Relaxed structures: I4/mmm OsAl2(001) on I-42d CuInS2(110)

9 cells of OsAl2(001) on 2 of CuInS2(110), with [2-10] along [1-11]; the film is strained by +1.5% and −4.7% in the plane and +2.0% along its normal. The learned potential PET-MAD placed the film on the substrate, for up to three pairs of terminations. DFT then relaxed up to 6 Å on each side of the interface, with the rest of the substrate held and the rest of the film rigid, and the same atoms of each slab alone.

The interface (108 Al, 24 Cu, 24 In, 54 Os and 48 S atoms), relaxed in r2SCAN+rVV10:
258
Lattice="6.7768 0 0 2.1414 12.7362 0 0 0 60.48" pbc="T T F"
S 1.046 3.769 6.526
S 5.505 10.137 6.526
S 5.702 0.843 6.65
S 3.384 7.211 6.65
Cu 5.923 2.984 7.326
In 1.35 5.997 7.258
Cu 3.605 9.352 7.326
In 5.809 12.365 7.258
Cu 2.058 3.312 8.508
Cu 6.517 9.68 8.508
S 4.342 3.916 8.595
S 2.024 10.284 8.595
In 0.067 0.03 8.675
In 4.526 6.399 8.675
S 2.329 0.976 8.815
S 6.788 7.344 8.815
S 1.138 4.064 10.501
S 5.597 10.432 10.501
Cu 3.407 -0.001 10.61
In 5.593 3.179 10.61
Cu 1.089 6.367 10.61
In 3.276 9.547 10.61
S 5.591 0.704 10.735
S 3.273 7.072 10.735
S 2.187 0.704 12.447
S 6.646 7.072 12.447
Cu 0 0 12.559
In 2.23 3.184 12.559
Cu 4.459 6.368 12.559
In 6.689 9.552 12.559
S 4.546 4.072 12.672
S 2.228 10.441 12.672
S 5.705 0.888 14.39
S 3.387 7.257 14.39
In 3.388 0 14.503
Cu 5.618 3.184 14.503
In 1.071 6.368 14.503
Cu 3.3 9.552 14.503
S 1.028 3.888 14.616
S 5.487 10.256 14.616
S 4.416 3.888 16.334
S 2.099 10.256 16.334
In 0 0 16.447
Cu 2.23 3.184 16.447
In 4.459 6.368 16.447
Cu 6.689 9.552 16.447
S 2.316 0.888 16.559
S 6.775 7.257 16.559
S 1.157 4.072 18.277
S 5.617 10.441 18.277
Cu 3.388 0 18.39
In 5.618 3.184 18.39
Cu 1.071 6.368 18.39
In 3.3 9.552 18.39
S 5.575 0.704 18.503
S 3.257 7.072 18.503
S 2.187 0.704 20.221
S 6.646 7.072 20.221
Cu 0 0 20.334
In 2.23 3.184 20.334
Cu 4.459 6.368 20.334
In 6.689 9.552 20.334
S 4.546 4.072 20.446
S 2.228 10.441 20.446
S 5.705 0.888 22.164
S 3.387 7.257 22.164
In 3.388 0 22.277
Cu 5.618 3.184 22.277
In 1.071 6.368 22.277
Cu 3.3 9.552 22.277
S 1.028 3.888 22.39
S 5.487 10.256 22.39
S 4.373 3.871 24.099
Cu 6.841 9.538 24.056
S 2.162 10.361 24.078
Cu 2.203 3.182 24.222
In 6.793 0.119 24.308
In 4.395 6.345 24.283
S 6.71 7.302 24.289
S 2.384 0.913 24.357
S 0.965 4.194 25.815
S 5.767 10.574 25.778
In 3.506 9.642 26.018
Cu 3.632 0.099 26.145
Cu 7.779 6.479 26.113
In 5.482 3.251 26.258
S 3.186 7.206 26.336
S 5.8 0.769 26.549
In 6.673 9.559 27.849
S 2.493 0.957 27.94
S 3.906 4.377 27.878
In 1.536 3.331 28.084
S 6.68 6.774 28.165
S 2.598 10.196 28.263
Cu 0.317 0.696 28.679
Cu 3.277 6.589 28.653
Al 7.751 5.925 30.117
Al 2.777 1.345 30.175
Al 6.595 2.933 30.164
Al 4.058 4.292 30.156
Al 5.293 7.197 30.165
Al 2.414 8.689 30.193
Al 3.548 11.342 30.246
Al 5.401 0.047 30.277
Al 6.322 10.05 30.331
Os 3.146 6.49 31.363
Os 1.916 3.635 31.502
Os 0.67 0.781 31.555
Os 4.678 2.228 31.662
Os 5.934 5.054 31.676
Os 7.152 7.938 31.739
Os 4.375 9.297 31.718
Os 5.588 12.105 31.679
Os 8.354 10.683 31.78
Al 2.645 1.529 32.896
Al 6.724 2.913 32.886
Al 3.87 4.387 32.868
Al 1.209 5.771 32.858
Al 5.093 7.147 32.906
Al 5.468 0.113 32.958
Al 2.405 8.534 32.957
Al 6.343 10.019 33.027
Al 3.589 11.434 32.975
Al 4.676 2.242 34.425
Al 5.921 5.051 34.408
Al 7.14 7.856 34.434
Al 0.683 0.82 34.467
Al 1.911 3.648 34.456
Al 3.14 6.45 34.502
Al 4.361 9.281 34.464
Al 8.373 10.706 34.458
Al 5.588 12.158 34.46
Os 5.455 0.099 35.814
Os 2.681 1.515 35.814
Os 6.684 2.93 35.814
Os 3.91 4.345 35.814
Os 1.136 5.76 35.814
Os 5.139 7.175 35.814
Os 2.365 8.59 35.814
Os 6.368 10.005 35.814
Os 3.594 11.42 35.814
Al 0.68 0.807 37.17
Al 4.683 2.222 37.17
Al 1.909 3.637 37.17
Al 5.912 5.052 37.17
Al 3.138 6.467 37.17
Al 7.14 7.882 37.17
Al 4.366 9.298 37.17
Al 8.369 10.713 37.17
Al 5.595 12.128 37.17
Al 5.455 0.1 38.685
Al 2.681 1.515 38.685
Al 6.684 2.93 38.685
Al 3.91 4.345 38.685
Al 1.136 5.76 38.685
Al 5.139 7.176 38.685
Al 2.365 8.591 38.685
Al 6.368 10.006 38.685
Al 3.594 11.421 38.685
Os 0.68 0.807 40.041
Os 4.683 2.222 40.041
Os 1.909 3.637 40.041
Os 5.912 5.052 40.041
Os 3.138 6.467 40.041
Os 7.141 7.883 40.041
Os 4.367 9.298 40.041
Os 8.369 10.713 40.041
Os 5.595 12.128 40.041
Al 5.455 0.099 41.397
Al 2.681 1.514 41.397
Al 6.684 2.929 41.397
Al 3.91 4.345 41.397
Al 1.136 5.76 41.397
Al 5.139 7.175 41.397
Al 2.365 8.59 41.397
Al 6.368 10.005 41.397
Al 3.594 11.42 41.397
Al 0.68 0.807 42.912
Al 4.683 2.223 42.912
Al 1.909 3.638 42.912
Al 5.911 5.053 42.912
Al 3.137 6.468 42.912
Al 7.14 7.883 42.912
Al 4.366 9.298 42.912
Al 8.369 10.713 42.912
Al 5.595 12.129 42.912
Os 5.455 0.099 44.268
Os 2.681 1.515 44.268
Os 6.684 2.93 44.268
Os 3.91 4.345 44.268
Os 1.136 5.76 44.268
Os 5.139 7.175 44.268
Os 2.365 8.59 44.268
Os 6.368 10.005 44.268
Os 3.594 11.42 44.268
Al 0.68 0.807 45.623
Al 4.683 2.222 45.623
Al 1.909 3.637 45.623
Al 5.912 5.052 45.623
Al 3.138 6.467 45.623
Al 7.14 7.882 45.623
Al 4.366 9.298 45.623
Al 8.369 10.713 45.623
Al 5.595 12.128 45.623
Al 5.455 0.1 47.138
Al 2.681 1.515 47.138
Al 6.684 2.93 47.138
Al 3.91 4.345 47.138
Al 1.136 5.76 47.138
Al 5.139 7.176 47.138
Al 2.365 8.591 47.138
Al 6.368 10.006 47.138
Al 3.594 11.421 47.138
Os 0.68 0.807 48.494
Os 4.683 2.222 48.494
Os 1.909 3.637 48.494
Os 5.912 5.052 48.494
Os 3.138 6.467 48.494
Os 7.141 7.883 48.494
Os 4.367 9.298 48.494
Os 8.369 10.713 48.494
Os 5.595 12.128 48.494
Al 5.457 0.1 49.817
Al 2.683 1.516 49.817
Al 6.686 2.931 49.817
Al 3.912 4.346 49.817
Al 1.138 5.761 49.817
Al 5.141 7.176 49.817
Al 2.367 8.591 49.817
Al 6.37 10.006 49.817
Al 3.596 11.421 49.817
Al 0.685 0.809 51.345
Al 4.688 2.225 51.345
Al 1.914 3.64 51.345
Al 5.916 5.055 51.345
Al 3.143 6.47 51.345
Al 7.145 7.885 51.345
Al 4.371 9.3 51.345
Al 8.374 10.715 51.345
Al 5.6 12.131 51.345
Os 5.463 0.1 52.674
Os 2.689 1.516 52.674
Os 6.692 2.931 52.674
Os 3.918 4.346 52.674
Os 1.144 5.761 52.674
Os 5.146 7.176 52.674
Os 2.373 8.591 52.674
Os 6.375 10.006 52.674
Os 3.601 11.421 52.674
Al 0.689 0.811 54.027
Al 4.692 2.226 54.027
Al 1.918 3.641 54.027
Al 5.92 5.056 54.027
Al 3.146 6.471 54.027
Al 7.149 7.886 54.027
Al 4.375 9.302 54.027
Al 8.378 10.717 54.027
Al 5.604 12.132 54.027

The strained slab of I4/mmm OsAl2(001) alone (108 Al and 54 Os atoms), relaxed in r2SCAN+rVV10:
162
Lattice="6.7768 0 0 2.1414 12.7362 0 0 0 38.4" pbc="T T F"
Al 5.437 0.124 7.31
Al 2.663 1.539 7.31
Al 6.666 2.954 7.31
Al 3.892 4.37 7.31
Al 1.118 5.785 7.31
Al 5.121 7.2 7.31
Al 2.347 8.615 7.31
Al 6.349 10.03 7.31
Al 3.576 11.445 7.31
Os 0.662 0.832 8.68
Os 4.664 2.247 8.679
Os 1.891 3.662 8.68
Os 5.893 5.077 8.68
Os 3.119 6.492 8.679
Os 7.122 7.907 8.679
Os 4.348 9.322 8.679
Os 8.351 10.738 8.679
Os 5.577 12.153 8.68
Al 5.437 0.124 10.002
Al 2.663 1.539 10.002
Al 6.665 2.954 10.002
Al 3.892 4.369 10.002
Al 1.118 5.785 10.002
Al 5.12 7.2 10.001
Al 2.346 8.615 10.001
Al 6.35 10.03 10.001
Al 3.575 11.445 10.001
Al 0.661 0.832 11.508
Al 4.664 2.247 11.508
Al 1.89 3.662 11.508
Al 5.893 5.077 11.508
Al 3.119 6.492 11.508
Al 7.121 7.907 11.508
Al 4.347 9.322 11.508
Al 8.35 10.738 11.508
Al 5.576 12.153 11.508
Os 5.436 0.124 12.859
Os 2.662 1.539 12.859
Os 6.665 2.954 12.859
Os 3.891 4.369 12.859
Os 1.117 5.784 12.859
Os 5.12 7.2 12.859
Os 2.346 8.615 12.859
Os 6.348 10.03 12.859
Os 3.575 11.445 12.859
Al 0.66 0.831 14.214
Al 4.663 2.247 14.214
Al 1.889 3.662 14.214
Al 5.892 5.077 14.214
Al 3.118 6.492 14.214
Al 7.121 7.907 14.214
Al 4.347 9.322 14.214
Al 8.35 10.737 14.214
Al 5.576 12.152 14.214
Al 5.436 0.124 15.729
Al 2.662 1.54 15.729
Al 6.665 2.955 15.729
Al 3.891 4.37 15.729
Al 1.117 5.785 15.729
Al 5.119 7.2 15.729
Al 2.345 8.615 15.729
Al 6.348 10.03 15.729
Al 3.574 11.445 15.729
Os 0.661 0.832 17.085
Os 4.663 2.247 17.085
Os 1.889 3.662 17.085
Os 5.892 5.077 17.085
Os 3.118 6.492 17.085
Os 7.121 7.907 17.085
Os 4.347 9.322 17.085
Os 8.35 10.737 17.085
Os 5.576 12.152 17.085
Al 5.436 0.124 18.441
Al 2.662 1.539 18.441
Al 6.665 2.954 18.441
Al 3.891 4.369 18.441
Al 1.117 5.784 18.441
Al 5.12 7.2 18.441
Al 2.346 8.615 18.441
Al 6.348 10.03 18.441
Al 3.574 11.445 18.441
Al 0.66 0.832 19.956
Al 4.663 2.247 19.956
Al 1.889 3.662 19.956
Al 5.892 5.077 19.956
Al 3.118 6.492 19.956
Al 7.121 7.908 19.956
Al 4.347 9.323 19.956
Al 8.35 10.738 19.956
Al 5.576 12.153 19.956
Os 5.436 0.124 21.312
Os 2.662 1.539 21.312
Os 6.665 2.954 21.312
Os 3.891 4.369 21.312
Os 1.117 5.784 21.312
Os 5.12 7.2 21.312
Os 2.346 8.615 21.312
Os 6.348 10.03 21.312
Os 3.575 11.445 21.312
Al 0.66 0.831 22.668
Al 4.663 2.247 22.668
Al 1.889 3.662 22.668
Al 5.892 5.077 22.668
Al 3.118 6.492 22.668
Al 7.121 7.907 22.668
Al 4.347 9.322 22.668
Al 8.35 10.737 22.668
Al 5.576 12.152 22.668
Al 5.436 0.124 24.183
Al 2.662 1.54 24.183
Al 6.665 2.955 24.183
Al 3.891 4.37 24.183
Al 1.117 5.785 24.183
Al 5.119 7.2 24.183
Al 2.345 8.615 24.183
Al 6.348 10.03 24.183
Al 3.574 11.445 24.183
Os 0.661 0.832 25.538
Os 4.663 2.247 25.538
Os 1.889 3.662 25.538
Os 5.892 5.077 25.538
Os 3.118 6.492 25.538
Os 7.121 7.907 25.538
Os 4.347 9.322 25.538
Os 8.35 10.737 25.538
Os 5.576 12.152 25.538
Al 5.438 0.125 26.861
Al 2.664 1.54 26.861
Al 6.667 2.955 26.861
Al 3.893 4.37 26.861
Al 1.119 5.785 26.861
Al 5.122 7.201 26.861
Al 2.348 8.616 26.861
Al 6.351 10.031 26.861
Al 3.576 11.446 26.861
Al 0.665 0.834 28.389
Al 4.668 2.249 28.389
Al 1.894 3.664 28.389
Al 5.897 5.079 28.389
Al 3.123 6.495 28.389
Al 7.126 7.91 28.389
Al 4.352 9.325 28.389
Al 8.355 10.74 28.389
Al 5.581 12.155 28.389
Os 5.443 0.125 29.718
Os 2.669 1.54 29.718
Os 6.672 2.955 29.718
Os 3.898 4.37 29.718
Os 1.124 5.786 29.718
Os 5.127 7.201 29.718
Os 2.353 8.616 29.718
Os 6.356 10.031 29.718
Os 3.582 11.446 29.718
Al 0.669 0.835 31.071
Al 4.672 2.251 31.071
Al 1.898 3.666 31.071
Al 5.901 5.081 31.071
Al 3.127 6.496 31.071
Al 7.13 7.911 31.071
Al 4.356 9.326 31.071
Al 8.359 10.741 31.071
Al 5.585 12.156 31.071
